Relaxed structures: amorphous SiO2/HfO2 with an oxide layer of 75% Tb and 25% Po

Each slab has the added oxide between SiO2 below and HfO2 above. Learned potentials melted, quenched and relaxed it. DFT then relaxed only its middle, for up to 12 steps.

A slab (Hf24O109Po2Si24Tb6), relaxed in r2SCAN:
165
Lattice="10.5 0 0 0 10.5 0 0 0 29" pbc="T T F"
O 1.498 8.148 5.006
O 4.139 8.991 5.136
O 9.318 9.075 5.108
O 3.448 6.298 5.426
O 6.758 9.815 5.375
Si 2.994 7.885 5.609
Si 0.307 8.926 5.797
O 0.81 10.486 5.9
Si 8.231 9.89 6.034
Si 5.265 9.789 6.062
O 5.073 0.924 6.236
O 8.931 0.849 6.425
O 4.364 3.748 6.466
O 0.397 2.699 6.678
Si 3.603 5.219 6.686
Si 0.012 1.104 6.788
Si 4.455 2.186 7.073
O 2.082 4.79 7.117
O 2.825 8.132 7.217
O 10.45 8.149 7.215
O 2.952 1.601 7.272
O 5.263 8.869 7.439
O 8.076 9.159 7.467
Si 1.056 3.74 7.787
O 4.382 6.175 7.794
O 8.307 6.559 7.886
Si 9.045 8.014 8.045
Si 4.171 7.804 8.075
O 0.596 0.721 8.287
O 5.297 2.321 8.472
Si 2.056 1.378 8.605
O 6.665 4.502 8.587
O 10.365 4.466 8.593
O 1.796 2.928 9.027
Si 7.582 5.739 9.125
Si 6.029 3.317 9.488
O 2.917 0.431 9.557
O 3.977 8.198 9.606
O 9.37 8.164 9.63
O 6.567 6.651 10.06
Si 10.133 4.587 10.212
O 8.707 5.347 10.245
O 7.231 2.712 10.287
O 4.784 3.821 10.459
O 0.903 5.497 10.727
Si 3.742 0.505 10.939
O 5.311 0.571 11.002
Si 9.168 8.733 11.136
O 8.851 10.271 11.125
O 10.059 3.307 11.198
Si 3.855 8.223 11.196
O 3.116 1.877 11.601
O 3.03 6.913 11.597
Si 6.595 7.128 11.61
Tb 7.372 1.172 11.655
Si 3.941 3.266 11.697
O 3.199 9.632 11.733
Si 1.996 5.712 11.866
O 7.945 7.94 11.909
O 5.326 8.13 11.869
O 10.478 8.343 12.066
O 2.902 4.406 12.21
Si 9.941 2.772 12.771
O 6.415 5.984 12.777
O 0.224 1.384 12.905
O 5.047 3 12.912
O 8.374 2.6 13.211
O 1.269 6.233 13.225
Si 0.432 7.675 13.458
O 6.364 0.766 13.724
O 0.077 3.898 13.746
Tb 1.651 0.298 14.006
Si 5.114 1.775 13.996
O 3.709 1.018 14.17
Po 4.99 5.602 14.181
O 1.482 8.603 14.25
O 9.827 7.069 14.459
Po 6.498 9.365 14.928
Hf 0.125 5.356 15.038
O 4.628 7.404 14.986
O 5.34 2.41 15.469
Tb 7.776 2.996 15.488
O 6.202 4.962 15.56
O 8.259 9.719 15.605
O 1.655 2.032 15.667
O 9.46 1.698 16.035
O 1.864 5.62 15.996
O 9.084 4.683 16.068
Tb 2.734 7.806 16.108
O 2.452 10.188 16.229
O 5.271 10.252 16.22
Hf 3.587 1.496 16.303
Si 0.369 2.006 16.66
O 3.537 3.263 17.524
O 0.409 3.355 17.596
O 7.435 3.389 17.723
O 0.634 8.613 17.741
O 3.653 6.101 17.821
O 7.067 8.657 17.849
Tb 8.977 9.918 17.781
O 0.563 0.88 17.882
Tb 5.576 4.763 17.91
O 7.166 0.755 18.014
O 7.404 6.016 18.022
O 3.746 8.702 17.959
Hf 2.047 4.803 18.115
O 0.255 5.881 18.069
O 3.83 0.771 18.16
Hf 8.972 4.803 18.203
Hf 2.064 9.907 18.396
Hf 5.593 9.926 18.379
Hf 7.321 2.109 19.449
O 5.51 3.232 19.511
Hf 3.829 7.31 19.55
Hf 0.29 7.374 19.484
Hf 7.3 7.385 19.489
O 9.082 8.474 19.48
Hf 0.272 2.133 19.604
Hf 3.787 2.241 19.578
O 2.027 3.319 19.634
O 9.122 3.33 19.629
O 5.518 8.526 19.841
O 9.128 0.807 19.884
O 2.099 5.955 19.889
O 5.492 6.001 19.892
O 2.05 8.504 19.864
O 5.562 0.749 20.009
O 2.003 0.755 19.991
O 9.044 6.003 19.987
O 0.306 1.894 21.63
O 3.791 1.887 21.624
O 7.311 1.889 21.629
O 0.308 7.143 21.625
O 3.808 7.139 21.628
O 7.289 7.142 21.63
O 0.302 4.62 21.827
O 3.8 4.61 21.811
O 7.296 4.616 21.817
O 0.306 9.866 21.817
O 3.804 9.862 21.819
O 7.308 9.866 21.827
Hf 2.055 0.484 22.11
Hf 5.554 0.477 22.108
Hf 9.058 0.485 22.116
Hf 2.054 5.733 22.108
Hf 5.546 5.735 22.112
Hf 9.049 5.731 22.11
Hf 0.302 3.147 23.213
Hf 3.798 3.146 23.206
Hf 7.299 3.149 23.208
Hf 0.306 8.399 23.207
Hf 3.803 8.396 23.212
Hf 7.303 8.395 23.214
O 2.05 1.855 23.585
O 5.549 1.855 23.572
O 9.056 1.857 23.587
O 2.056 4.298 23.636
O 5.546 4.296 23.636
O 9.044 4.296 23.635
O 2.056 7.106 23.579
O 5.549 7.104 23.59
O 9.051 7.106 23.576
O 2.053 9.548 23.638
O 5.553 9.546 23.639
O 9.058 9.546 23.639

A slab (Hf24O109Po2Si24Tb6), relaxed in r2SCAN:
165
Lattice="10.5 0 0 0 10.5 0 0 0 29" pbc="T T F"
O 9.98 6.447 5.067
O 8.835 9.25 5.088
O 1.002 4.284 5.413
O 8.344 1.584 5.494
Si 9.176 7.733 5.705
O 3.7 4.014 5.83
O 8.813 4.104 5.808
O 4.013 0.08 5.869
O 2.123 1.965 5.934
Si 10.143 5.045 5.907
O 7.734 7.048 5.898
O 5.351 8.254 5.861
Si 8.335 0.041 6.017
O 6.27 3.27 6.079
Si 2.203 3.553 6.239
Si 7.845 2.907 6.33
O 1.362 9.98 6.293
O 5.545 5.747 6.449
O 6.756 10.362 6.356
Si 2.582 0.539 6.521
Si 5.262 9.753 6.485
Si 5.084 4.227 6.647
Si 6.294 7.138 6.578
O 10.095 8.07 7.002
O 9.394 0.018 7.272
Si 0.196 9.522 7.358
O 10.331 5.324 7.51
O 1.98 3.914 7.827
O 7.871 2.614 7.945
O 2.798 0.661 8.12
O 6.611 7.559 8.126
O 4.989 9.603 8.072
O 4.756 4.007 8.216
Si 0.583 4.335 8.556
O 10.26 2.956 8.729
O 0.914 9.46 8.806
Si 5.974 8.724 9.073
Si 8.832 2.43 9.206
Si 2.04 0.033 9.4
O 8.995 0.932 9.804
Si 4.431 4.103 9.8
O 0.674 5.153 9.926
O 7.024 9.587 9.924
O 1.297 1.29 10.142
O 3.172 5.008 10.209
O 5.238 7.723 10.194
O 8.265 3.303 10.45
O 5.688 4.955 10.405
O 3.027 9.861 10.424
O 4.257 2.647 10.551
Si 1.837 5.503 11.01
Si 5.898 6.43 11.012
O 7.486 6.516 11.297
Po 8.66 10.116 11.278
O 1.993 7.056 11.431
Si 0.867 1.432 11.684
Tb 3.54 8.458 11.89
O 10.309 2.638 12.032
Si 8.72 3.006 11.973
O 0.089 0.072 12.13
Si 3.929 2.115 12.068
O 2.284 1.869 12.45
O 1.503 4.774 12.389
O 5.041 6.645 12.381
O 4.738 0.8 12.536
O 7.926 1.608 12.475
Si 8.365 6.049 12.607
O 9.735 6.811 12.621
O 8.36 4.383 12.779
O 4.246 3.359 13.088
O 7.381 9.269 13.171
O 2.478 8.735 13.721
Tb 1.125 6.829 13.753
Tb 6.426 0.645 13.878
O 7.436 6.597 13.888
Po 5.003 5.208 14.055
O 3.178 5.849 14.092
Tb 2.121 3.693 14.171
Si 7.504 8.166 14.402
O 0.461 5.029 14.923
O 8.909 8.356 15.181
O 6.187 8.523 15.317
O 5.963 1.789 15.708
O 0.949 2.557 15.655
O 4.001 4.024 15.702
Tb 2.563 9.317 15.731
O 8.199 0.584 15.762
O 8.231 3.196 16.044
O 5.259 6.197 16.143
O 1.538 7.398 16.12
Hf 10.041 3.967 16.268
O 0.706 10.371 16.359
O 3.288 0.817 16.538
Si 7.437 1.862 16.458
Hf 9.363 9.675 16.633
Si 4.632 4.888 16.935
Hf 5.71 7.985 17.288
Hf 1.546 1.592 17.366
Hf 4.832 1.66 17.598
O 7.621 8.63 17.644
O 5.348 9.949 17.631
O 5.708 3.913 17.662
O 9.66 5.426 17.689
O 3.459 8.32 17.739
O 6.981 1.624 17.999
O 0.116 2.996 17.974
O 3.564 5.551 17.992
Hf 1.814 7.118 18.04
O 3.135 2.792 18.081
O 10.38 8.178 18.059
O 9.265 0.132 18.464
O 6.656 6.351 18.463
Hf 8.608 7.027 18.613
O 1.677 0.267 18.977
O 1.418 5.552 19.268
Tb 6.964 10.219 19.343
Hf 3.631 9.684 19.423
O 4.705 0.874 19.483
Hf 3.087 4.197 19.529
Hf 10.233 4.304 19.505
Hf 6.873 4.454 19.495
Hf 0.069 9.622 19.563
O 8.449 3.21 19.91
O 1.769 8.36 19.885
O 5.194 8.57 19.935
O 8.629 5.681 20.021
O 8.7 8.527 20.042
O 1.479 3.178 20.101
O 5.069 3.673 20.06
O 3.342 4.433 21.635
O 6.847 4.438 21.637
O 10.344 4.435 21.632
O 3.357 9.687 21.643
O 6.853 9.689 21.648
O 10.348 9.684 21.644
O 3.349 1.911 21.833
O 6.849 1.914 21.839
O 10.349 1.91 21.826
O 3.349 7.164 21.83
O 6.848 7.165 21.837
O 10.349 7.163 21.831
Hf 1.598 3.028 22.117
Hf 5.098 3.029 22.123
Hf 8.6 3.029 22.12
Hf 1.599 8.28 22.125
Hf 5.1 8.281 22.129
Hf 8.6 8.283 22.13
Hf 3.35 0.445 23.224
Hf 6.85 0.447 23.229
Hf 10.351 0.447 23.222
Hf 3.345 5.693 23.216
Hf 6.847 5.694 23.221
Hf 10.346 5.693 23.215
O 1.597 1.597 23.648
O 8.604 1.598 23.65
O 1.595 4.404 23.585
O 5.096 4.404 23.591
O 8.598 4.405 23.589
O 1.597 6.843 23.646
O 8.599 6.844 23.65
O 1.602 9.655 23.594
O 5.101 9.657 23.599
O 8.601 9.656 23.602
O 5.097 1.597 23.653
O 5.094 6.843 23.652

A slab (Hf24O109Po2Si24Tb6), relaxed in r2SCAN:
165
Lattice="10.5 0 0 0 10.5 0 0 0 29" pbc="T T F"
O 6.786 10.088 5.136
O 9.535 0.22 5.341
O 4.285 0.281 5.329
O 1.712 0.873 5.265
O 4.627 8.132 5.396
O 4.343 5.45 5.643
O 7.779 2.079 5.696
O 3.583 2.873 5.688
O 2.183 6.984 5.711
Si 5.308 9.598 5.747
Si 8.001 0.454 5.874
Si 3.167 1.306 5.897
O 9.868 6.897 6.02
Si 0.483 0.132 6.076
Si 3.774 6.914 6.107
O 8.024 4.979 6.287
O 0.832 9.074 6.349
Si 4.42 4.039 6.471
Si 0.841 7.464 6.499
Si 7.532 3.424 6.619
O 5.934 3.531 6.678
Si 8.569 6.41 6.91
O 7.524 7.674 7.152
O 5.565 9.463 7.344
O 7.997 10.326 7.403
O 0.487 0.898 7.523
O 3.092 1.121 7.502
O 3.866 6.94 7.752
Si 7.041 9.083 7.905
O 8.294 2.97 7.971
O 3.903 4.361 7.985
O 1.005 6.893 8.023
O 9.058 6.115 8.42
Si 1.804 0.98 8.468
Si 3.947 5.738 8.858
O 1.989 9.931 9.06
Si 10.414 6.484 9.231
Si 8.313 2.659 9.537
O 7.21 9.086 9.504
O 5.336 6.171 9.633
O 8.064 1.088 9.703
O 1.888 1.986 9.675
O 2.884 5.475 10.038
O 0.336 5.208 10.119
O 9.741 2.924 10.211
O 7.192 3.528 10.319
O 10.067 7.631 10.361
Si 2.67 9.385 10.373
O 4.263 9.66 10.527
Si 7.765 10.27 10.494
O 2.348 7.853 10.631
Si 10.221 4.133 11.191
Si 5.532 6.491 11.187
Si 2.598 6.41 11.346
O 9.002 9.73 11.353
O 6.526 0.113 11.51
O 5.996 7.993 11.663
Si 5.352 9.508 11.714
O 2.021 10.194 11.674
Tb 2.16 2.026 11.786
Si 7.383 4.134 11.837
Si 9.604 8.283 11.776
O 8.904 4.724 11.928
O 6.456 5.464 11.933
O 4.111 6.503 12.013
O 0.647 3.48 12.342
O 1.527 6.077 12.429
O 3.979 2.37 12.602
O 8.55 7.457 12.673
O 0.301 8.64 12.86
O 7.036 3.089 12.955
Si 1.637 9.522 13.125
O 4.913 9.755 13.227
Tb 5.631 1.596 13.563
O 2.703 8.502 13.802
O 9.189 1.284 13.957
Tb 4.975 7.522 14.044
O 1.642 0.251 14.166
Si 8.295 7.243 14.301
Tb 1.265 6.626 14.536
O 3.52 6.064 14.629
O 6.993 6.248 14.628
Po 10.288 2.652 14.789
O 7.681 8.649 14.897
O 9.623 6.708 14.978
O 8.807 3.802 15.527
O 6.63 1.216 15.595
O 5.431 3.808 15.55
Hf 2.977 9.844 15.623
Tb 8.391 0.068 15.667
O 4.002 1.025 15.706
O 4.617 8.658 15.973
Hf 7.15 4.731 16.134
O 1.501 4.868 16.111
O 1.509 8.291 16.109
Hf 3.709 5.063 16.262
O 10.38 1.298 16.43
Hf 5.312 2.112 16.842
O 5.34 6.061 16.911
Po 6.254 7.928 17.287
O 3.728 3.38 17.36
O 7.765 6.239 17.529
O 7.03 3.193 17.642
O 2.407 10.107 17.644
O 7.558 9.918 17.668
O 2.699 6.301 17.802
Hf 0.968 4.848 18.074
Hf 1.29 8.19 18.065
Hf 0.83 1.03 18.237
O 1.477 2.901 18.246
O 10.392 9.571 18.546
O 0.03 6.705 18.577
O 4.697 1.472 18.731
O 9.611 4.332 18.699
O 4.989 8.007 18.943
O 9.635 1.436 19.164
Hf 8.176 2.944 19.291
Hf 3.366 2.984 19.315
Hf 8.663 6.227 19.318
Tb 3.875 10.037 19.396
Hf 8.537 10.078 19.356
Hf 3.804 6.311 19.504
O 4.635 4.591 19.561
O 2.105 4.811 19.842
O 7.831 8.113 19.756
O 2.393 8.166 19.796
O 2.233 1.129 19.88
O 7.298 1.146 19.922
O 7.45 4.733 19.96
O 3.39 2.935 21.524
O 8.641 2.931 21.52
O 3.391 6.434 21.523
O 8.64 6.43 21.521
O 3.39 9.932 21.523
O 8.639 9.929 21.521
O 0.862 2.931 21.72
O 6.112 2.93 21.718
O 0.862 6.433 21.718
O 6.111 6.43 21.716
O 0.862 9.933 21.719
O 6.111 9.931 21.716
Hf 1.974 1.182 22.007
Hf 7.224 1.181 22.003
Hf 1.975 4.684 22.007
Hf 7.225 4.681 22.003
Hf 1.976 8.183 22.006
Hf 7.224 8.181 22.004
Hf 4.639 2.931 23.108
Hf 9.887 2.93 23.107
Hf 4.638 6.43 23.107
Hf 9.887 6.43 23.107
Hf 4.638 9.93 23.108
Hf 9.889 9.93 23.108
O 0.533 1.18 23.531
O 3.341 1.184 23.481
O 5.783 1.18 23.529
O 8.59 1.183 23.479
O 0.531 4.681 23.529
O 3.341 4.687 23.483
O 5.783 4.68 23.529
O 8.591 4.682 23.48
O 0.533 8.181 23.531
O 3.341 8.184 23.482
O 5.784 8.18 23.527
O 8.591 8.181 23.479

A slab (Hf24O109Po2Si24Tb6), relaxed in r2SCAN:
165
Lattice="10.5 0 0 0 10.5 0 0 0 29" pbc="T T F"
O 9.969 1.146 5.349
O 10.209 9.089 5.262
O 5.078 9.391 5.327
O 7.659 10.104 5.252
O 5.818 1.536 5.367
O 4.571 6.675 5.443
O 2.568 8.235 5.462
O 1.618 2.688 5.612
Si 6.171 0 5.828
O 4.926 4.071 5.814
Si 9.177 10.267 5.782
O 2.42 5.132 5.853
Si 4.148 8.184 5.916
O 7.561 3.459 6.001
Si 1.2 8.951 5.976
O 1.77 10.483 5.988
Si 0.911 1.338 6.118
Si 6.017 2.934 6.206
Si 4.015 5.354 6.231
Si 1.333 4.062 6.447
O 10.188 4.301 6.454
Si 8.727 3.839 7.091
O 0.701 8.116 7.28
O 9.097 10.41 7.422
O 6.209 0.022 7.458
O 4.386 8.223 7.539
O 0.667 1.459 7.718
O 5.759 2.565 7.777
O 4.184 5.686 7.84
O 1.819 3.884 7.968
O 8.077 5.046 7.952
O 8.884 2.545 8.064
Si 9.695 1.157 8.308
Si 5.887 1.155 8.568
Si 4.749 7.035 8.599
O 6.361 6.863 8.809
Si 0.97 7.788 8.815
O 4.437 0.888 9.22
Si 7.242 5.593 9.211
O 0.139 6.512 9.342
O 2.466 7.683 9.297
Si 1.478 4.033 9.533
O 0.208 8.965 9.585
O 6.98 1.216 9.812
O 6.246 4.472 9.838
O 9.987 0.852 9.856
O 10.4 4.139 9.946
O 2.128 0.134 10.098
O 2.277 5.26 10.168
O 4.446 6.817 10.211
O 8.324 5.956 10.345
Si 0.589 10.28 10.376
Si 3.678 0.329 10.525
O 1.98 2.823 10.497
Si 9.892 5.631 10.498
Si 2.87 6.688 10.554
O 4.343 9.521 11.132
Si 5.761 4.222 11.348
Si 7.371 1.689 11.358
O 4.159 4.087 11.56
O 3.726 1.441 11.745
O 8.783 2.352 11.67
Si 3.054 2.91 11.718
O 6.283 2.797 11.841
O 0.374 9.987 11.925
O 2.489 7.16 12.01
O 10.198 5.553 12.08
O 6.283 5.43 12.276
O 7.131 0.418 12.399
Tb 10.378 3.322 12.657
Tb 3.844 8.544 12.886
O 2.285 3.189 13.112
O 7.754 7.637 13.126
Si 6.667 6.419 13.469
Si 0.48 10.12 13.507
O 0.245 1.156 13.912
O 5.301 7.15 13.977
O 2.001 9.651 13.972
O 9.888 9.147 14.214
Po 9.317 7.142 14.337
Po 6.774 0.273 14.4
O 5.837 2.013 14.601
O 7.598 5.652 14.578
O 4.659 10.009 14.553
O 9.585 3.611 14.676
Tb 3.748 3.106 14.859
O 5.338 4.471 15.325
Tb 7.324 3.562 15.595
O 8.111 1.316 15.721
Hf 3.093 10.058 15.657
Tb 10.319 2.047 15.857
O 2.73 4.83 15.87
O 2.572 1.507 16.036
Tb 4.559 6.334 15.958
O 8.528 7.746 16.089
O 3.028 8.093 16.165
O 6.295 2.676 17.533
O 8.948 2.878 17.509
O 6.16 7.012 17.466
O 6.456 10.053 17.625
O 3.734 10.197 17.65
O 1.025 2.988 17.68
Hf 2.179 4.777 17.743
O 1.068 6.585 17.744
Hf 7.717 8.434 17.746
O 1.281 10 17.721
O 9.017 10.119 17.664
Hf 7.782 1.256 17.967
Hf 2.435 8.203 18.123
Hf 2.546 1.417 18.202
O 3.556 3.322 18.224
O 3.645 6.171 18.175
O 9.173 8.087 19.11
Hf 5.288 2.959 19.206
Hf 10.128 3.142 19.227
Hf 10.344 10.04 19.201
Hf 5.133 10.063 19.218
O 9.161 4.902 19.251
Hf 5.296 6.684 19.255
Hf 10.322 6.454 19.351
O 3.973 8.351 19.419
O 9.192 1.313 19.508
O 4.022 1.268 19.559
O 1.208 1.249 19.703
O 6.524 1.257 19.704
O 1.224 4.761 19.708
O 6.019 4.816 19.671
O 6.525 8.35 19.694
O 1.161 8.317 19.758
O 0.028 3.046 21.379
O 5.278 3.048 21.384
O 0.033 6.549 21.382
O 5.281 6.546 21.383
O 5.281 10.049 21.384
O 0.031 10.05 21.382
O 2.556 3.048 21.581
O 7.807 3.046 21.579
O 2.56 6.546 21.58
O 7.809 6.547 21.577
O 2.559 10.048 21.58
O 7.808 10.047 21.586
Hf 1.445 1.296 21.865
Hf 6.696 1.297 21.869
Hf 1.446 4.797 21.866
Hf 6.695 4.797 21.866
Hf 1.448 8.297 21.866
Hf 6.697 8.296 21.868
Hf 4.031 3.047 22.971
Hf 9.283 3.046 22.967
Hf 4.033 6.545 22.97
Hf 9.282 6.546 22.967
Hf 4.033 10.047 22.969
Hf 9.285 10.046 22.97
O 0.081 1.298 23.339
O 5.329 1.298 23.341
O 0.078 4.796 23.337
O 5.328 4.796 23.34
O 0.08 8.298 23.338
O 5.33 8.295 23.34
O 2.888 1.297 23.392
O 8.139 1.299 23.395
O 2.886 4.797 23.395
O 8.137 4.797 23.39
O 2.889 8.298 23.392
O 8.139 8.294 23.394

A slab (Hf24O109Po2Si24Tb6), relaxed in r2SCAN:
165
Lattice="10.5 0 0 0 10.5 0 0 0 30" pbc="T T F"
O 7.376 3.233 5.336
O 6.539 0.26 5.745
Si 7.037 1.801 6.122
O 9.09 5.178 6.237
O 6.461 5.6 6.291
Si 7.638 4.477 6.377
O 8.537 1.467 6.649
O 10.352 9.984 6.706
O 4.227 7.091 6.75
O 6.605 8.215 6.809
O 0.634 2.072 6.93
O 5.668 2.308 6.861
O 10.481 7.232 6.965
Si 6.073 9.755 6.961
Si 5.798 6.813 7.12
O 4.453 9.65 7.098
Si 9.944 0.983 7.236
O 2.06 8.692 7.231
O 3.15 3.108 7.327
O 0.946 4.693 7.338
Si 10.15 5.696 7.362
Si 0.469 8.68 7.482
Si 3.575 8.362 7.568
Si 1.544 3.213 7.667
O 7.687 3.846 7.875
Si 4.573 2.698 7.987
O 6.627 10.364 8.377
O 5.784 6.479 8.727
O 9.738 0.863 8.836
O 4.537 1.378 8.943
O 5.279 3.87 8.902
O 9.519 5.755 8.855
O 0.088 8.867 9.064
O 3.736 7.984 9.157
O 1.504 2.949 9.255
Si 6.876 3.673 9.26
Si 5.978 0.838 9.509
O 7.015 2.101 9.661
Si 10.48 10.314 9.835
Si 4.739 6.934 9.906
O 1.495 0.387 10.091
Si 9.038 5.448 10.344
O 7.598 4.59 10.41
Si 1.757 1.941 10.533
O 3.926 5.892 10.803
O 5.765 7.789 10.827
O 5.548 0.503 11.033
O 10.174 4.596 11.038
O 8.745 6.79 11.185
O 9.703 10.228 11.24
O 3.224 2.052 11.256
O 0.625 2.27 11.632
Si 4.699 1.651 11.875
O 5.432 3.073 12.096
Si 0.248 3.719 12.295
Si 5.908 7.619 12.411
Tb 3.739 4.843 12.705
Si 8.664 7.31 12.726
O 1.599 4.393 12.82
O 5.805 6.071 12.88
O 7.335 8.216 12.886
Si 9.788 10.063 12.863
O 9.879 8.366 12.972
O 4.784 8.663 12.975
Tb 7.102 4.247 13.18
O 4.506 0.859 13.288
O 9.517 3.591 13.349
Po 1.895 8.512 13.353
O 0.8 10.276 13.508
O 8.666 0.295 13.694
O 8.648 6.067 13.733
Si 4.654 9.922 13.989
O 2.98 6.6 14.086
O 5.18 3.956 14.574
O 3.161 9.521 14.612
O 1.052 7.85 15.085
Tb 9.724 4.847 15.249
O 5.629 9.864 15.251
O 7.719 3.753 15.368
Si 2.091 6.519 15.468
Tb 7.776 0.382 15.687
O 1.289 5.189 15.7
O 8.469 8.845 16.063
Po 5.978 3.751 16.383
O 6.114 1.752 16.636
Tb 0.446 9.61 16.738
O 9.614 0.865 16.788
O 9.096 6.414 16.779
O 6.369 7.041 16.807
O 2.873 7.075 16.765
Si 7.912 7.561 16.846
Tb 4.142 9.068 16.808
O 2.457 10.469 17.105
O 0.709 7.872 18.414
O 0.842 2.456 18.541
O 7.98 7.899 18.49
O 7.694 0.06 18.579
O 4.217 2.446 18.552
O 7.778 2.609 18.564
O 4.323 5.288 18.619
O 4.617 10.368 18.556
O 0.816 5.323 18.683
O 4.313 7.809 18.661
Hf 2.497 1.254 18.785
Hf 9.493 1.37 18.829
O 7.74 5.357 18.759
O 0.582 10.46 18.778
Hf 6.059 1.383 18.898
Hf 2.542 6.567 18.869
Hf 6.005 6.55 18.955
Hf 9.61 6.504 18.953
Hf 0.828 3.862 20.136
Hf 4.236 3.887 20.147
Hf 7.791 3.926 20.176
Hf 0.754 9.099 20.204
Hf 4.354 9.189 20.199
Hf 7.822 9.261 20.152
O 9.56 2.818 20.333
O 2.499 8.013 20.312
O 6.136 8.042 20.334
O 2.53 2.764 20.396
O 6.011 2.805 20.358
O 9.543 8.001 20.403
O 2.618 0.054 20.479
O 6.056 0.091 20.627
O 9.43 0.099 20.606
O 2.577 5.317 20.571
O 5.987 5.321 20.626
O 9.555 5.309 20.613
O 0.792 4.179 22.282
O 4.286 4.18 22.281
O 7.789 4.184 22.276
O 0.787 9.43 22.279
O 4.295 9.431 22.277
O 7.785 9.432 22.279
O 0.788 1.455 22.479
O 4.292 1.455 22.472
O 7.789 1.46 22.463
O 0.791 6.705 22.474
O 4.289 6.707 22.47
O 7.788 6.707 22.472
Hf 2.538 0.342 22.762
Hf 6.041 0.34 22.761
Hf 9.537 0.342 22.763
Hf 2.54 5.59 22.766
Hf 6.038 5.592 22.762
Hf 9.539 5.593 22.762
Hf 0.789 2.928 23.866
Hf 4.291 2.924 23.863
Hf 7.789 2.926 23.858
Hf 0.789 8.176 23.862
Hf 4.29 8.176 23.861
Hf 7.788 8.177 23.863
O 2.538 4.218 24.24
O 6.037 4.217 24.232
O 9.537 4.22 24.233
O 2.539 9.469 24.231
O 6.038 9.468 24.237
O 9.534 9.469 24.234
O 2.541 1.777 24.289
O 6.043 1.775 24.286
O 9.534 1.778 24.289
O 2.541 7.028 24.29
O 6.038 7.026 24.289
O 9.539 7.028 24.288
